Relaxed structures from a DFT study of these cases:
- a 2-atom Al cluster on Mo(110)
- a single Al adatom on Mo(110)
- a 3-atom Al cluster on Mo(110)
- a 4-atom Al cluster on Mo(110)
- a 5-atom Al cluster on Mo(110)
- a 6-atom Al cluster on Mo(110)

They can include metastable forms and reference structures, such as a clean host or a free molecule. Learned potentials proposed many of the starting structures, and made any amorphous part.

A slab (Al3Mo96), relaxed in r2SCAN+rVV10 with the first 48 atoms held:
99
Lattice="10.8887 -7.6995 0 7.2591 10.266 0 0 0 25.2" pbc="T T F"
Mo 7.259 -5.133 2
Mo 9.981 -5.133 2
Mo 3.63 -2.566 2
Mo 6.352 -2.566 2
Mo 9.074 -2.566 2
Mo 11.796 -2.566 2
Mo 0 0 2
Mo 2.722 0 2
Mo 5.444 0 2
Mo 8.166 0 2
Mo 10.889 0 2
Mo 13.611 0 2
Mo 1.815 2.566 2
Mo 4.537 2.566 2
Mo 7.259 2.566 2
Mo 9.981 2.566 2
Mo 12.704 2.566 2
Mo 15.426 2.566 2
Mo 3.63 5.133 2
Mo 6.352 5.133 2
Mo 9.074 5.133 2
Mo 11.796 5.133 2
Mo 5.444 7.7 2
Mo 8.166 7.7 2
Mo 9.074 -6.416 4.223
Mo 5.444 -3.85 4.223
Mo 8.166 -3.85 4.223
Mo 10.889 -3.85 4.223
Mo 1.815 -1.283 4.223
Mo 4.537 -1.283 4.223
Mo 7.259 -1.283 4.223
Mo 9.981 -1.283 4.223
Mo 12.704 -1.283 4.223
Mo 0.907 1.283 4.223
Mo 3.63 1.283 4.223
Mo 6.352 1.283 4.223
Mo 9.074 1.283 4.223
Mo 11.796 1.283 4.223
Mo 14.518 1.283 4.223
Mo 2.722 3.85 4.223
Mo 5.444 3.85 4.223
Mo 8.166 3.85 4.223
Mo 10.889 3.85 4.223
Mo 13.611 3.85 4.223
Mo 4.537 6.416 4.223
Mo 7.259 6.416 4.223
Mo 9.981 6.416 4.223
Mo 6.352 8.983 4.223
Mo 11.783 -2.583 6.427
Mo 0.01 0.014 6.432
Mo 8.168 0.005 6.449
Mo 15.43 2.574 6.444
Mo 3.624 5.127 6.447
Mo 10.889 7.694 6.449
Mo 7.256 -5.132 6.454
Mo 9.976 -5.13 6.454
Mo 6.35 -2.568 6.451
Mo 9.069 -2.565 6.453
Mo 2.727 -0.001 6.454
Mo 5.447 0.002 6.452
Mo 10.882 0.002 6.452
Mo 13.614 0.003 6.451
Mo 1.821 2.566 6.458
Mo 4.539 2.566 6.455
Mo 7.263 2.57 6.454
Mo 9.986 2.565 6.457
Mo 12.712 2.563 6.465
Mo 6.343 5.134 6.461
Mo 9.07 5.134 6.457
Mo 11.792 5.129 6.454
Mo 5.444 7.697 6.456
Mo 8.174 7.7 6.451
Mo 9.063 -6.393 8.585
Mo 5.444 -3.849 8.585
Mo 8.157 -3.84 8.593
Mo 10.886 -3.843 8.57
Mo 4.534 -1.288 8.583
Mo 7.264 -1.28 8.584
Mo 9.96 -1.267 8.599
Mo 12.655 -1.345 8.559
Mo 0.912 1.28 8.575
Mo 3.637 1.274 8.594
Mo 6.351 1.282 8.584
Mo 9.085 1.283 8.592
Mo 11.807 1.289 8.64
Mo 17.28 1.35 8.572
Mo 2.734 3.83 8.589
Mo 5.454 3.843 8.593
Mo 10.893 3.843 8.593
Mo 8.166 3.854 8.591
Mo 13.605 3.856 8.596
Mo 7.256 6.41 8.639
Mo 9.975 6.415 8.592
Mo 9.092 8.966 8.595
Mo 15.367 -1.32 8.676
Mo 14.584 1.327 8.652
Al 13.401 -0.013 10.616
Al 5.756 7.614 10.641
Al 15.03 0.605 12.468

A slab (Al3Mo96), relaxed in RPBE with the first 48 atoms held:
99
Lattice="10.9981 -7.7769 0 7.3321 10.3691 0 0 0 25.4533" pbc="T T F"
Mo 7.332 -5.185 2.02
Mo 10.081 -5.185 2.02
Mo 3.667 -2.592 2.02
Mo 6.416 -2.592 2.02
Mo 9.165 -2.592 2.02
Mo 11.915 -2.592 2.02
Mo 0 0 2.02
Mo 2.749 0 2.02
Mo 5.499 0 2.02
Mo 8.248 0 2.02
Mo 10.998 0 2.02
Mo 13.748 0 2.02
Mo 1.833 2.592 2.02
Mo 4.583 2.592 2.02
Mo 7.332 2.592 2.02
Mo 10.081 2.592 2.02
Mo 12.832 2.592 2.02
Mo 15.581 2.592 2.02
Mo 3.667 5.185 2.02
Mo 6.416 5.185 2.02
Mo 9.165 5.185 2.02
Mo 11.915 5.185 2.02
Mo 5.499 7.777 2.02
Mo 8.248 7.777 2.02
Mo 9.165 -6.481 4.265
Mo 5.499 -3.889 4.265
Mo 8.248 -3.889 4.265
Mo 10.998 -3.889 4.265
Mo 1.833 -1.296 4.265
Mo 4.583 -1.296 4.265
Mo 7.332 -1.296 4.265
Mo 10.081 -1.296 4.265
Mo 12.832 -1.296 4.265
Mo 0.916 1.296 4.265
Mo 3.667 1.296 4.265
Mo 6.416 1.296 4.265
Mo 9.165 1.296 4.265
Mo 11.915 1.296 4.265
Mo 14.664 1.296 4.265
Mo 2.749 3.889 4.265
Mo 5.499 3.889 4.265
Mo 8.248 3.889 4.265
Mo 10.998 3.889 4.265
Mo 13.748 3.889 4.265
Mo 4.583 6.48 4.265
Mo 7.332 6.48 4.265
Mo 10.081 6.48 4.265
Mo 6.416 9.073 4.265
Mo 7.328 -5.182 6.529
Mo 10.076 -5.2 6.502
Mo 3.664 -2.591 6.516
Mo 6.412 -2.587 6.52
Mo 9.155 -2.61 6.507
Mo 11.904 -2.598 6.499
Mo 0.005 -0.004 6.517
Mo 2.754 0.002 6.513
Mo 5.501 0.006 6.517
Mo 8.253 -0.003 6.535
Mo 10.987 0.008 6.5
Mo 13.749 0.011 6.499
Mo 1.839 2.59 6.528
Mo 4.577 2.601 6.528
Mo 7.339 2.587 6.533
Mo 10.086 2.59 6.534
Mo 12.845 2.608 6.507
Mo 15.593 2.602 6.502
Mo 3.673 5.179 6.515
Mo 6.405 5.187 6.528
Mo 9.16 5.181 6.517
Mo 11.908 5.186 6.52
Mo 5.503 7.772 6.528
Mo 8.248 7.772 6.513
Mo 9.166 -6.482 8.641
Mo 12.834 -1.298 8.597
Mo 5.489 -3.881 8.668
Mo 8.234 -3.881 8.664
Mo 10.986 -3.933 8.68
Mo 13.727 -3.897 8.739
Mo 10.04 -1.365 8.726
Mo 1.836 -1.298 8.665
Mo 4.577 -1.293 8.663
Mo 7.307 -1.284 8.672
Mo 15.582 -1.274 8.739
Mo 0.939 1.28 8.672
Mo 3.662 1.298 8.668
Mo 6.429 1.294 8.667
Mo 9.186 1.281 8.745
Mo 14.702 1.322 8.68
Mo 11.965 1.358 8.726
Mo 5.468 3.911 8.673
Mo 8.255 3.876 8.667
Mo 10.978 3.908 8.672
Mo 13.736 3.9 8.664
Mo 7.329 6.484 8.668
Mo 10.077 6.485 8.663
Mo 6.438 9.057 8.672
Al 11.818 -2.478 10.719
Al 13.608 0.053 10.719
Al 10.912 0.061 10.794

A slab (Al3Mo96), relaxed in PBEsol with the first 48 atoms held:
99
Lattice="10.8412 -7.6659 0 7.2275 10.2212 0 0 0 25.0901" pbc="T T F"
Mo 7.227 -5.111 1.991
Mo 9.938 -5.111 1.991
Mo 3.614 -2.555 1.991
Mo 6.324 -2.555 1.991
Mo 9.034 -2.555 1.991
Mo 11.745 -2.555 1.991
Mo 0 0 1.991
Mo 2.71 0 1.991
Mo 5.42 0 1.991
Mo 8.13 0 1.991
Mo 10.841 0 1.991
Mo 13.552 0 1.991
Mo 1.807 2.555 1.991
Mo 4.517 2.555 1.991
Mo 7.227 2.555 1.991
Mo 9.937 2.555 1.991
Mo 12.649 2.555 1.991
Mo 15.359 2.555 1.991
Mo 3.614 5.111 1.991
Mo 6.324 5.111 1.991
Mo 9.035 5.111 1.991
Mo 11.745 5.111 1.991
Mo 5.42 7.666 1.991
Mo 8.13 7.666 1.991
Mo 9.034 -6.388 4.205
Mo 5.42 -3.833 4.205
Mo 8.13 -3.833 4.205
Mo 10.841 -3.833 4.205
Mo 1.807 -1.277 4.205
Mo 4.517 -1.277 4.205
Mo 7.227 -1.278 4.205
Mo 9.938 -1.278 4.205
Mo 12.649 -1.277 4.205
Mo 0.903 1.277 4.205
Mo 3.614 1.277 4.205
Mo 6.324 1.277 4.205
Mo 9.034 1.277 4.205
Mo 11.745 1.277 4.205
Mo 14.455 1.277 4.205
Mo 2.71 3.833 4.205
Mo 5.42 3.833 4.205
Mo 8.13 3.833 4.205
Mo 10.841 3.833 4.205
Mo 13.552 3.833 4.205
Mo 4.517 6.388 4.205
Mo 7.227 6.388 4.205
Mo 9.938 6.388 4.205
Mo 6.324 8.944 4.205
Mo 7.224 -5.108 6.432
Mo 9.933 -5.125 6.405
Mo 3.612 -2.554 6.418
Mo 9.024 -2.571 6.411
Mo 11.735 -2.561 6.402
Mo 6.321 -2.55 6.423
Mo 0.005 -0.004 6.421
Mo 2.715 0.002 6.415
Mo 5.422 0.006 6.419
Mo 8.134 -0.002 6.437
Mo 10.83 0.008 6.405
Mo 13.553 0.011 6.402
Mo 1.814 2.553 6.431
Mo 4.512 2.563 6.429
Mo 7.234 2.551 6.434
Mo 9.941 2.554 6.437
Mo 12.659 2.57 6.411
Mo 15.37 2.565 6.405
Mo 3.622 5.105 6.419
Mo 6.315 5.113 6.429
Mo 9.029 5.107 6.418
Mo 11.738 5.112 6.423
Mo 5.425 7.66 6.431
Mo 8.13 7.661 6.415
Mo 9.035 -6.389 8.519
Mo 5.41 -3.826 8.544
Mo 8.115 -3.825 8.543
Mo 1.81 -1.28 8.541
Mo 4.512 -1.275 8.539
Mo 12.652 -1.281 8.471
Mo 3.61 1.279 8.545
Mo 6.336 1.277 8.544
Mo 8.136 3.822 8.544
Mo 13.538 3.845 8.543
Mo 5.391 3.854 8.55
Mo 7.225 6.391 8.545
Mo 9.934 6.392 8.539
Mo 10.829 -3.882 8.551
Mo 13.534 -3.844 8.615
Mo 7.2 -1.265 8.552
Mo 9.895 -1.345 8.597
Mo 15.363 -1.257 8.615
Mo 0.927 1.26 8.551
Mo 9.05 1.266 8.617
Mo 11.793 1.341 8.597
Mo 14.497 1.306 8.551
Mo 10.82 3.855 8.552
Mo 6.348 8.927 8.551
Al 11.655 -2.448 10.56
Al 13.421 0.049 10.56
Al 10.748 0.066 10.632

A slab (Al3Mo96), relaxed in RPBE with the first 48 atoms held:
99
Lattice="10.9981 -7.7769 0 7.3321 10.3691 0 0 0 25.4533" pbc="T T F"
Mo 7.332 -5.185 2.02
Mo 10.081 -5.185 2.02
Mo 3.667 -2.592 2.02
Mo 6.416 -2.592 2.02
Mo 9.165 -2.592 2.02
Mo 11.915 -2.592 2.02
Mo 0 0 2.02
Mo 2.749 0 2.02
Mo 5.499 0 2.02
Mo 8.248 0 2.02
Mo 10.998 0 2.02
Mo 13.748 0 2.02
Mo 1.833 2.592 2.02
Mo 4.583 2.592 2.02
Mo 7.332 2.592 2.02
Mo 10.081 2.592 2.02
Mo 12.832 2.592 2.02
Mo 15.581 2.592 2.02
Mo 3.667 5.185 2.02
Mo 6.416 5.185 2.02
Mo 9.165 5.185 2.02
Mo 11.915 5.185 2.02
Mo 5.499 7.777 2.02
Mo 8.248 7.777 2.02
Mo 9.165 -6.481 4.265
Mo 5.499 -3.889 4.265
Mo 8.248 -3.889 4.265
Mo 10.998 -3.889 4.265
Mo 1.833 -1.296 4.265
Mo 4.583 -1.296 4.265
Mo 7.332 -1.296 4.265
Mo 10.081 -1.296 4.265
Mo 12.832 -1.296 4.265
Mo 0.916 1.296 4.265
Mo 3.667 1.296 4.265
Mo 6.416 1.296 4.265
Mo 9.165 1.296 4.265
Mo 11.915 1.296 4.265
Mo 14.664 1.296 4.265
Mo 2.749 3.889 4.265
Mo 5.499 3.889 4.265
Mo 8.248 3.889 4.265
Mo 10.998 3.889 4.265
Mo 13.748 3.889 4.265
Mo 4.583 6.48 4.265
Mo 7.332 6.48 4.265
Mo 10.081 6.48 4.265
Mo 6.416 9.073 4.265
Mo 7.33 -5.184 6.519
Mo 10.076 -5.182 6.52
Mo 6.414 -2.594 6.517
Mo 9.161 -2.59 6.518
Mo 11.902 -2.609 6.491
Mo 14.657 -2.598 6.511
Mo 0.009 0.015 6.495
Mo 2.754 -0.001 6.52
Mo 5.501 0.002 6.517
Mo 8.251 0.005 6.515
Mo 10.993 0.002 6.519
Mo 13.75 0.002 6.513
Mo 1.84 2.593 6.523
Mo 4.584 2.592 6.521
Mo 7.337 2.596 6.52
Mo 10.089 2.589 6.525
Mo 12.841 2.588 6.531
Mo 15.587 2.6 6.507
Mo 6.405 5.186 6.527
Mo 9.159 5.187 6.526
Mo 11.91 5.18 6.521
Mo 5.5 7.774 6.517
Mo 8.255 7.777 6.517
Mo 10.997 7.771 6.515
Mo 10.995 -3.882 8.647
Mo 12.787 -1.353 8.646
Mo 9.154 -6.461 8.666
Mo 5.498 -3.888 8.662
Mo 8.241 -3.88 8.671
Mo 4.58 -1.301 8.661
Mo 7.335 -1.293 8.662
Mo 10.062 -1.281 8.675
Mo 0.92 1.294 8.65
Mo 3.672 1.288 8.671
Mo 6.416 1.295 8.661
Mo 9.179 1.294 8.67
Mo 11.932 1.297 8.726
Mo 14.736 1.34 8.724
Mo 17.453 1.359 8.653
Mo 2.761 3.871 8.667
Mo 5.505 3.881 8.671
Mo 8.246 3.895 8.668
Mo 11.004 3.88 8.671
Mo 13.745 3.895 8.676
Mo 7.322 6.479 8.723
Mo 10.07 6.48 8.672
Mo 9.183 9.058 8.672
Mo 15.517 -1.331 8.754
Al 13.572 -0.004 10.729
Al 5.786 7.698 10.753
Al 15.19 0.637 12.655

A slab (Al3Mo96), relaxed in PBEsol with the first 48 atoms held:
99
Lattice="10.8412 -7.6659 0 7.2275 10.2212 0 0 0 25.0901" pbc="T T F"
Mo 7.227 -5.111 1.991
Mo 9.938 -5.111 1.991
Mo 3.614 -2.555 1.991
Mo 6.324 -2.555 1.991
Mo 9.034 -2.555 1.991
Mo 11.745 -2.555 1.991
Mo 0 0 1.991
Mo 2.71 0 1.991
Mo 5.42 0 1.991
Mo 8.13 0 1.991
Mo 10.841 0 1.991
Mo 13.552 0 1.991
Mo 1.807 2.555 1.991
Mo 4.517 2.555 1.991
Mo 7.227 2.555 1.991
Mo 9.937 2.555 1.991
Mo 12.649 2.555 1.991
Mo 15.359 2.555 1.991
Mo 3.614 5.111 1.991
Mo 6.324 5.111 1.991
Mo 9.035 5.111 1.991
Mo 11.745 5.111 1.991
Mo 5.42 7.666 1.991
Mo 8.13 7.666 1.991
Mo 9.034 -6.388 4.205
Mo 5.42 -3.833 4.205
Mo 8.13 -3.833 4.205
Mo 10.841 -3.833 4.205
Mo 1.807 -1.277 4.205
Mo 4.517 -1.277 4.205
Mo 7.227 -1.278 4.205
Mo 9.938 -1.278 4.205
Mo 12.649 -1.277 4.205
Mo 0.903 1.277 4.205
Mo 3.614 1.277 4.205
Mo 6.324 1.277 4.205
Mo 9.034 1.277 4.205
Mo 11.745 1.277 4.205
Mo 14.455 1.277 4.205
Mo 2.71 3.833 4.205
Mo 5.42 3.833 4.205
Mo 8.13 3.833 4.205
Mo 10.841 3.833 4.205
Mo 13.552 3.833 4.205
Mo 4.517 6.388 4.205
Mo 7.227 6.388 4.205
Mo 9.938 6.388 4.205
Mo 6.324 8.944 4.205
Mo 10.85 -7.651 6.411
Mo 9.943 -5.097 6.404
Mo 6.32 -2.557 6.416
Mo 9.03 -2.552 6.421
Mo 11.733 -2.565 6.404
Mo 2.713 -0.005 6.423
Mo 5.422 -0.001 6.418
Mo 8.131 0.005 6.416
Mo 10.837 0.006 6.431
Mo 13.55 -0.011 6.403
Mo 1.81 2.553 6.431
Mo 4.523 2.554 6.423
Mo 7.233 2.558 6.419
Mo 9.947 2.553 6.429
Mo 12.64 2.561 6.419
Mo 15.368 2.56 6.403
Mo 3.602 5.096 6.41
Mo 6.321 5.112 6.436
Mo 9.028 5.115 6.434
Mo 11.75 5.103 6.429
Mo 14.448 5.112 6.431
Mo 5.432 7.658 6.405
Mo 8.128 7.668 6.437
Mo 10.84 7.66 6.419
Mo 5.423 -3.834 8.545
Mo 10.839 -3.834 8.52
Mo 4.521 -1.28 8.539
Mo 7.224 -1.275 8.54
Mo 0.918 1.269 8.544
Mo 3.624 1.27 8.545
Mo 6.328 1.274 8.539
Mo 9.036 1.275 8.545
Mo 14.45 1.278 8.471
Mo 2.723 3.82 8.543
Mo 5.44 3.812 8.55
Mo 8.127 3.843 8.544
Mo 9.927 6.388 8.544
Mo 9.045 -6.341 8.556
Mo 8.109 -3.818 8.551
Mo 1.833 -1.29 8.551
Mo 9.914 -1.262 8.551
Mo 12.605 -1.307 8.552
Mo 15.309 -1.342 8.595
Mo 11.739 1.257 8.614
Mo 17.208 1.345 8.597
Mo 10.87 3.812 8.55
Mo 13.569 3.843 8.614
Mo 7.212 6.399 8.617
Al 13.683 -0.05 10.559
Al 15.446 2.443 10.56
Al 5.516 7.596 10.629

A slab (Al4Mo96), relaxed in r2SCAN+rVV10 with the first 48 atoms held:
100
Lattice="10.8887 -7.6995 0 7.2591 10.266 0 0 0 25.2" pbc="T T F"
Mo 7.259 -5.133 2
Mo 9.981 -5.133 2
Mo 3.63 -2.566 2
Mo 6.352 -2.566 2
Mo 9.074 -2.566 2
Mo 11.796 -2.566 2
Mo 0 0 2
Mo 2.722 0 2
Mo 5.444 0 2
Mo 8.166 0 2
Mo 10.889 0 2
Mo 13.611 0 2
Mo 1.815 2.566 2
Mo 4.537 2.566 2
Mo 7.259 2.566 2
Mo 9.981 2.566 2
Mo 12.704 2.566 2
Mo 15.426 2.566 2
Mo 3.63 5.133 2
Mo 6.352 5.133 2
Mo 9.074 5.133 2
Mo 11.796 5.133 2
Mo 5.444 7.7 2
Mo 8.166 7.7 2
Mo 9.074 -6.416 4.223
Mo 5.444 -3.85 4.223
Mo 8.166 -3.85 4.223
Mo 10.889 -3.85 4.223
Mo 1.815 -1.283 4.223
Mo 4.537 -1.283 4.223
Mo 7.259 -1.283 4.223
Mo 9.981 -1.283 4.223
Mo 12.704 -1.283 4.223
Mo 0.907 1.283 4.223
Mo 3.63 1.283 4.223
Mo 6.352 1.283 4.223
Mo 9.074 1.283 4.223
Mo 11.796 1.283 4.223
Mo 14.518 1.283 4.223
Mo 2.722 3.85 4.223
Mo 5.444 3.85 4.223
Mo 8.166 3.85 4.223
Mo 10.889 3.85 4.223
Mo 13.611 3.85 4.223
Mo 4.537 6.416 4.223
Mo 7.259 6.416 4.223
Mo 9.981 6.416 4.223
Mo 6.352 8.983 4.223
Mo 9.975 -5.142 6.428
Mo 3.634 -2.56 6.447
Mo 11.802 -2.558 6.428
Mo 10.893 0.016 6.439
Mo 13.624 0.018 6.423
Mo 15.413 2.548 6.423
Mo 7.255 2.56 6.448
Mo 3.643 5.142 6.439
Mo 9.074 5.133 6.448
Mo 14.505 5.124 6.439
Mo 7.255 10.25 6.439
Mo 6.359 -2.568 6.476
Mo 9.067 -2.562 6.451
Mo 2.718 0.006 6.475
Mo 5.444 0 6.482
Mo 8.171 -0.006 6.476
Mo 1.822 2.561 6.451
Mo 4.53 2.568 6.475
Mo 9.974 2.567 6.454
Mo 12.697 2.571 6.456
Mo 6.354 5.126 6.454
Mo 11.793 5.14 6.454
Mo 5.451 7.695 6.456
Mo 8.174 7.699 6.454
Mo 10.889 -3.85 8.502
Mo 12.747 -1.221 8.547
Mo 16.29 3.789 8.548
Mo 4.545 -1.272 8.591
Mo 6.345 1.273 8.592
Mo 9.064 1.296 8.594
Mo 11.776 1.306 8.592
Mo 14.519 1.284 8.55
Mo 5.459 3.844 8.594
Mo 8.166 3.849 8.58
Mo 10.88 3.856 8.587
Mo 13.583 3.862 8.592
Mo 4.566 6.405 8.592
Mo 7.268 6.411 8.588
Mo 9.982 6.418 8.58
Mo 12.689 6.422 8.594
Mo 6.373 8.96 8.592
Mo 9.085 8.971 8.594
Mo 11.729 -6.465 8.675
Mo 8.143 -3.929 8.675
Mo 13.635 -3.769 8.675
Mo 7.299 -1.311 8.68
Mo 10.049 -1.234 8.675
Mo 3.59 1.312 8.68
Al 9.963 -5.157 10.608
Al 11.813 -2.54 10.608
Al 12.66 -5.102 10.694
Al 9.117 -2.597 10.695

A slab (Al4Mo96), relaxed in RPBE with the first 48 atoms held:
100
Lattice="10.9981 -7.7769 0 7.3321 10.3691 0 0 0 25.4533" pbc="T T F"
Mo 7.332 -5.185 2.02
Mo 10.081 -5.185 2.02
Mo 3.667 -2.592 2.02
Mo 6.416 -2.592 2.02
Mo 9.165 -2.592 2.02
Mo 11.915 -2.592 2.02
Mo 0 0 2.02
Mo 2.749 0 2.02
Mo 5.499 0 2.02
Mo 8.248 0 2.02
Mo 10.998 0 2.02
Mo 13.748 0 2.02
Mo 1.833 2.592 2.02
Mo 4.583 2.592 2.02
Mo 7.332 2.592 2.02
Mo 10.081 2.592 2.02
Mo 12.832 2.592 2.02
Mo 15.581 2.592 2.02
Mo 3.667 5.185 2.02
Mo 6.416 5.185 2.02
Mo 9.165 5.185 2.02
Mo 11.915 5.185 2.02
Mo 5.499 7.777 2.02
Mo 8.248 7.777 2.02
Mo 9.165 -6.481 4.265
Mo 5.499 -3.889 4.265
Mo 8.248 -3.889 4.265
Mo 10.998 -3.889 4.265
Mo 1.833 -1.296 4.265
Mo 4.583 -1.296 4.265
Mo 7.332 -1.296 4.265
Mo 10.081 -1.296 4.265
Mo 12.832 -1.296 4.265
Mo 0.916 1.296 4.265
Mo 3.667 1.296 4.265
Mo 6.416 1.296 4.265
Mo 9.165 1.296 4.265
Mo 11.915 1.296 4.265
Mo 14.664 1.296 4.265
Mo 2.749 3.889 4.265
Mo 5.499 3.889 4.265
Mo 8.248 3.889 4.265
Mo 10.998 3.889 4.265
Mo 13.748 3.889 4.265
Mo 4.583 6.48 4.265
Mo 7.332 6.48 4.265
Mo 10.081 6.48 4.265
Mo 6.416 9.073 4.265
Mo 10.075 -5.193 6.49
Mo 3.672 -2.583 6.518
Mo 6.427 -2.595 6.544
Mo 9.16 -2.589 6.519
Mo 11.921 -2.584 6.49
Mo 2.743 0.01 6.544
Mo 5.499 0 6.548
Mo 8.255 -0.01 6.544
Mo 11.003 0.013 6.505
Mo 13.762 0.02 6.486
Mo 1.838 2.589 6.519
Mo 4.571 2.595 6.544
Mo 7.326 2.583 6.518
Mo 10.072 2.591 6.518
Mo 12.823 2.598 6.522
Mo 15.567 2.573 6.486
Mo 3.676 5.194 6.505
Mo 6.418 5.176 6.519
Mo 9.165 5.185 6.515
Mo 11.913 5.193 6.518
Mo 14.654 5.176 6.505
Mo 5.508 7.771 6.522
Mo 8.258 7.778 6.518
Mo 7.327 10.357 6.505
Mo 10.998 -3.889 8.59
Mo 12.873 -1.237 8.635
Mo 14.664 1.296 8.627
Mo 16.455 3.829 8.635
Mo 4.588 -1.287 8.665
Mo 6.409 1.288 8.665
Mo 9.16 1.307 8.675
Mo 11.893 1.316 8.665
Mo 5.511 3.888 8.675
Mo 8.249 3.889 8.659
Mo 10.989 3.895 8.669
Mo 13.721 3.901 8.665
Mo 4.608 6.467 8.665
Mo 7.341 6.474 8.668
Mo 10.081 6.479 8.659
Mo 12.819 6.482 8.675
Mo 6.436 9.053 8.665
Mo 9.17 9.062 8.675
Mo 11.846 -6.526 8.757
Mo 8.229 -3.969 8.756
Mo 13.767 -3.808 8.757
Mo 7.378 -1.329 8.761
Mo 10.15 -1.251 8.757
Mo 3.62 1.329 8.761
Al 10.059 -5.218 10.724
Al 11.938 -2.56 10.724
Al 12.796 -5.16 10.816
Al 9.2 -2.617 10.816

A slab (Al4Mo96), relaxed in PBEsol with the first 48 atoms held:
100
Lattice="10.8412 -7.6659 0 7.2275 10.2212 0 0 0 25.0901" pbc="T T F"
Mo 7.227 -5.111 1.991
Mo 9.938 -5.111 1.991
Mo 3.614 -2.555 1.991
Mo 6.324 -2.555 1.991
Mo 9.034 -2.555 1.991
Mo 11.745 -2.555 1.991
Mo 0 0 1.991
Mo 2.71 0 1.991
Mo 5.42 0 1.991
Mo 8.13 0 1.991
Mo 10.841 0 1.991
Mo 13.552 0 1.991
Mo 1.807 2.555 1.991
Mo 4.517 2.555 1.991
Mo 7.227 2.555 1.991
Mo 9.937 2.555 1.991
Mo 12.649 2.555 1.991
Mo 15.359 2.555 1.991
Mo 3.614 5.111 1.991
Mo 6.324 5.111 1.991
Mo 9.035 5.111 1.991
Mo 11.745 5.111 1.991
Mo 5.42 7.666 1.991
Mo 8.13 7.666 1.991
Mo 9.034 -6.388 4.205
Mo 5.42 -3.833 4.205
Mo 8.13 -3.833 4.205
Mo 10.841 -3.833 4.205
Mo 1.807 -1.277 4.205
Mo 4.517 -1.277 4.205
Mo 7.227 -1.278 4.205
Mo 9.938 -1.278 4.205
Mo 12.649 -1.277 4.205
Mo 0.903 1.277 4.205
Mo 3.614 1.277 4.205
Mo 6.324 1.277 4.205
Mo 9.034 1.277 4.205
Mo 11.745 1.277 4.205
Mo 14.455 1.277 4.205
Mo 2.71 3.833 4.205
Mo 5.42 3.833 4.205
Mo 8.13 3.833 4.205
Mo 10.841 3.833 4.205
Mo 13.552 3.833 4.205
Mo 4.517 6.388 4.205
Mo 7.227 6.388 4.205
Mo 9.938 6.388 4.205
Mo 6.324 8.944 4.205
Mo 9.932 -5.119 6.396
Mo 6.333 -2.556 6.445
Mo 9.029 -2.552 6.424
Mo 3.619 -2.547 6.418
Mo 11.751 -2.547 6.396
Mo 2.707 0.008 6.446
Mo 5.421 0 6.446
Mo 8.134 -0.008 6.445
Mo 10.843 0.011 6.409
Mo 13.564 0.018 6.391
Mo 7.222 2.547 6.418
Mo 15.346 2.538 6.391
Mo 1.812 2.552 6.424
Mo 4.508 2.556 6.445
Mo 9.929 2.554 6.422
Mo 12.64 2.561 6.425
Mo 3.624 5.116 6.409
Mo 6.325 5.102 6.422
Mo 9.034 5.111 6.417
Mo 11.743 5.12 6.422
Mo 14.445 5.105 6.409
Mo 5.429 7.66 6.425
Mo 8.14 7.668 6.422
Mo 7.225 10.21 6.409
Mo 10.841 -3.833 8.464
Mo 4.524 -1.267 8.544
Mo 12.693 -1.214 8.508
Mo 6.317 1.268 8.544
Mo 11.724 1.3 8.544
Mo 14.455 1.278 8.508
Mo 8.131 3.832 8.535
Mo 10.833 3.839 8.544
Mo 13.523 3.845 8.544
Mo 16.217 3.769 8.508
Mo 4.545 6.376 8.544
Mo 7.236 6.382 8.544
Mo 9.938 6.389 8.535
Mo 6.345 8.921 8.544
Mo 11.68 -6.439 8.626
Mo 8.105 -3.91 8.626
Mo 13.578 -3.755 8.626
Mo 7.267 -1.306 8.633
Mo 10.002 -1.227 8.626
Mo 3.574 1.306 8.633
Mo 9.026 1.291 8.554
Mo 5.436 3.83 8.554
Mo 12.633 6.392 8.554
Mo 9.042 8.931 8.554
Al 9.915 -5.143 10.566
Al 11.768 -2.522 10.566
Al 12.631 -5.099 10.651
Al 9.051 -2.567 10.652
